Relaxed surfaces of AsLaBaZr2O5 (P4/nmm)

Miller indices refer to the conventional cell with roughly a = 5.9 Å, c = 9.9 Å. A slab's termination, or an adsorbate's site, needn't be the most stable one. Unless it was free, the lattice is the bulk crystal's, which may come from another functional.

A (001) slab (4 As, 4 Ba, 4 La, 20 O and 8 Zr atoms), relaxed in r2SCAN with the first 14 atoms held:
40
Lattice="5.9237 0 0 0 5.9237 0 0 0 33.5626" pbc="T T F"
Ba 4.443 4.443 13.738
O 4.443 1.481 13.798
O 1.481 4.443 13.798
Ba 1.481 1.481 13.857
Zr 4.443 1.481 15.889
O 3.043 3.043 15.858
O 5.843 3.043 15.858
Zr 1.481 4.443 15.889
O 3.043 5.843 15.858
O 5.843 5.843 15.858
La 4.443 4.443 17.674
As 4.443 1.481 18.685
As 1.481 4.443 18.685
La 1.481 1.481 19.695
As 4.443 1.481 8.893
As 1.481 4.443 8.893
La 1.481 1.481 9.647
La 4.443 4.443 9.612
O 0.004 0.004 11.665
O 2.958 0.004 11.665
Zr 4.443 1.481 11.653
O 0.004 2.958 11.665
O 2.958 2.958 11.665
Zr 1.481 4.443 11.653
O 0.079 0.079 21.495
O 2.883 0.079 21.495
Zr 4.443 1.481 21.456
O 0.079 2.883 21.495
O 2.883 2.883 21.495
Zr 1.481 4.443 21.456
O 4.443 1.481 23.571
O 1.481 4.443 23.571
Ba 4.443 4.443 23.646
Ba 1.481 1.481 23.671
Zr 4.443 1.481 25.559
O 2.966 2.966 25.593
O 5.92 2.966 25.593
Zr 1.481 4.443 25.559
O 2.966 5.92 25.593
O 5.92 5.92 25.593

A (112) slab (8 As, 8 Ba, 8 La, 40 O and 16 Zr atoms), relaxed in r2SCAN:
80
Lattice="8.3773 0 0 0 12.8729 0 0 0 28.5214" pbc="T T F"
Ba 8.171 2.241 7.556
O 6.102 3.864 7.849
As 2.078 10.196 7.978
O 6.308 0.83 8.325
O 1.986 1.17 8.411
O 0.194 4.824 8.81
Ba 4.265 2.378 9.028
Zr 6.587 5.037 9.238
O 3.882 5.083 9.34
Zr 2.041 12.439 9.496
Zr 1.973 5.375 9.642
Zr 6.308 12.487 9.811
O 8.354 12.079 9.928
O 4.199 12.166 9.907
La 0.144 9.604 10.106
La 4.027 9.663 10.083
O 6.199 3.861 10.782
As 6.29 7.368 10.798
O 6.283 10.586 10.938
O 2.065 4.03 11.041
As 2.139 7.432 11.171
O 2.124 0.838 11.332
O 6.26 0.825 11.346
O 2.061 10.764 11.304
La 4.265 5.233 12
O 4.204 2.674 12.32
Zr 2.086 2.517 12.407
Zr 6.339 2.588 12.445
O 0.016 2.448 12.704
Ba 0.082 12.517 12.661
Ba 4.122 12.597 12.667
Zr 6.238 9.487 12.794
O 8.37 9.497 12.753
O 4.19 9.766 12.802
Zr 2.128 9.579 13.003
La 8.349 6.762 13.307
O 6.412 1.221 14.064
O 6.349 11.13 14.132
O 2.004 1.244 14.198
As 6.27 4.674 14.235
As 2.107 4.716 14.287
O 6.374 8.147 14.323
O 2.029 11.133 14.389
O 1.966 8.17 14.458
La 0.028 2.629 15.214
Zr 6.249 12.684 15.518
O 4.187 12.498 15.719
Zr 2.139 12.776 15.727
O 8.361 6.942 15.817
O 0.008 12.767 15.769
Ba 4.256 9.666 15.854
Ba 8.295 9.747 15.86
Zr 2.038 6.803 16.076
Zr 6.291 6.873 16.114
O 4.173 6.717 16.201
La 4.113 4.158 16.521
O 2.117 8.566 17.175
O 6.253 8.553 17.189
O 6.316 11.499 17.217
As 6.238 1.958 17.35
O 6.312 5.36 17.48
O 2.095 11.678 17.583
As 2.088 2.023 17.723
O 2.178 5.53 17.74
La 4.35 12.601 18.438
La 8.234 12.66 18.416
O 4.178 10.097 18.614
O 0.024 10.184 18.593
Zr 2.07 9.776 18.71
Zr 6.405 4.015 18.88
Zr 6.336 9.825 19.026
O 4.496 4.308 19.182
Zr 1.79 4.353 19.284
Ba 4.112 7.013 19.493
O 8.184 4.567 19.712
O 6.391 8.221 20.11
O 2.07 8.561 20.196
As 6.299 12.067 20.543
O 2.276 5.527 20.672
Ba 0.207 7.15 20.966

A (110) slab (6 As, 6 Ba, 6 La, 30 O and 12 Zr atoms), relaxed in r2SCAN with the first 20 atoms held:
60
Lattice="8.3773 0 0 0 9.7741 0 0 0 26.3858" pbc="T T F"
La 4.189 1.011 12.089
O 2.208 2.826 12.089
O 6.169 2.826 12.089
Ba 0 4.827 12.089
Ba 4.189 4.947 12.089
O 1.98 6.948 12.089
O 6.397 6.948 12.089
La 0 8.764 12.089
O 4.189 2.826 14.069
O 0 6.948 14.069
As 2.094 0 14.183
As 6.283 0 14.183
Zr 2.094 2.796 14.183
Zr 6.283 2.796 14.183
O 2.094 4.887 14.183
O 6.283 4.887 14.183
Zr 2.094 6.978 14.183
Zr 6.283 6.978 14.183
O 0 2.826 14.297
O 4.189 6.948 14.297
La 0 1.341 7.923
O 1.636 2.912 7.938
O 6.741 2.912 7.938
O 2.553 6.862 7.938
O 5.825 6.862 7.938
La 4.189 8.433 7.923
Ba 4.189 4.711 8.002
Ba 0 5.063 8.002
As 2.094 0 9.838
As 6.283 0 9.838
Zr 2.074 2.8 10.019
Zr 6.303 2.8 10.019
O 4.189 2.869 9.999
O 2.094 4.887 9.971
O 6.283 4.887 9.971
O 0 6.905 9.999
Zr 2.114 6.974 10.019
Zr 6.263 6.974 10.019
O 0 2.785 10.1
O 4.189 6.989 10.1
O 2.092 2.821 16.267
O 6.285 2.821 16.267
O 2.097 6.953 16.267
O 6.281 6.953 16.267
La 0 0.872 16.431
Ba 0 4.885 16.351
Ba 4.189 4.889 16.351
La 4.189 8.902 16.431
O 0 2.704 18.049
O 4.189 7.07 18.049
Zr 2.171 2.807 18.244
Zr 6.206 2.807 18.244
Zr 2.017 6.967 18.244
Zr 6.36 6.967 18.244
O 4.189 2.917 18.339
O 2.094 4.887 18.337
O 6.283 4.887 18.337
O 0 6.857 18.339
As 2.094 0 18.517
As 6.283 0 18.517

A (111) slab (6 As, 6 Ba, 6 La, 30 O and 12 Zr atoms), relaxed in r2SCAN:
60
Lattice="8.3773 0 0 4.1887 10.6338 0 0 0 27.3501" pbc="T T F"
Ba 8.22 6.078 7.92
As 6.488 8.882 7.969
O 6.007 5.539 8.816
O 2.308 5.795 8.768
O 8.296 0.87 8.866
O 4.28 0.68 9.007
Zr 1.946 0.712 9.059
Zr 6.263 1.011 9.233
La 4.322 7.017 9.297
O 2.125 2.686 9.795
O 6.244 2.715 10.109
Zr 2.121 4.64 10.38
La 8.3 9.154 10.387
O 8.374 4.828 10.479
Zr 6.255 4.725 10.621
O 4.169 4.736 10.748
O 2.193 0.105 10.927
O 10.372 10.625 10.87
As 10.518 7.375 11.691
Ba 8.416 1.984 11.76
Ba 4.089 2.097 11.792
As 6.214 7.336 11.765
O 1.84 3.9 12.532
O 6.626 3.978 12.599
O 8.356 9.971 12.777
Zr 10.497 9.839 12.915
Zr 6.223 9.872 12.926
O 4.17 10.06 12.864
La 8.441 5.685 13.188
O 6.227 1.21 13.617
O 2.15 1.174 13.733
La 4.125 7.333 14.162
Zr 6.343 3.146 14.424
Zr 2.069 3.179 14.435
O 8.396 2.958 14.486
O 4.21 3.047 14.573
O 5.94 9.04 14.751
O 10.726 9.118 14.818
Ba 4.288 0.287 15.558
Ba 8.339 0.4 15.59
As 6.352 5.682 15.585
As 10.425 5.643 15.659
O 6.184 2.279 16.423
O 2.194 2.393 16.48
O 8.397 8.282 16.602
Zr 6.311 8.293 16.729
O 4.192 8.19 16.871
La 4.266 3.864 16.963
Zr 10.445 8.378 16.97
O 6.322 10.303 17.241
O 10.441 10.332 17.555
Zr 2.114 1.373 18.117
La 8.244 6.001 18.053
O 4.097 1.704 18.343
Zr 6.431 1.672 18.291
O 8.459 1.514 18.484
O 6.559 7.479 18.534
O 10.258 7.223 18.582
As 6.078 4.136 19.381
Ba 4.346 6.94 19.43
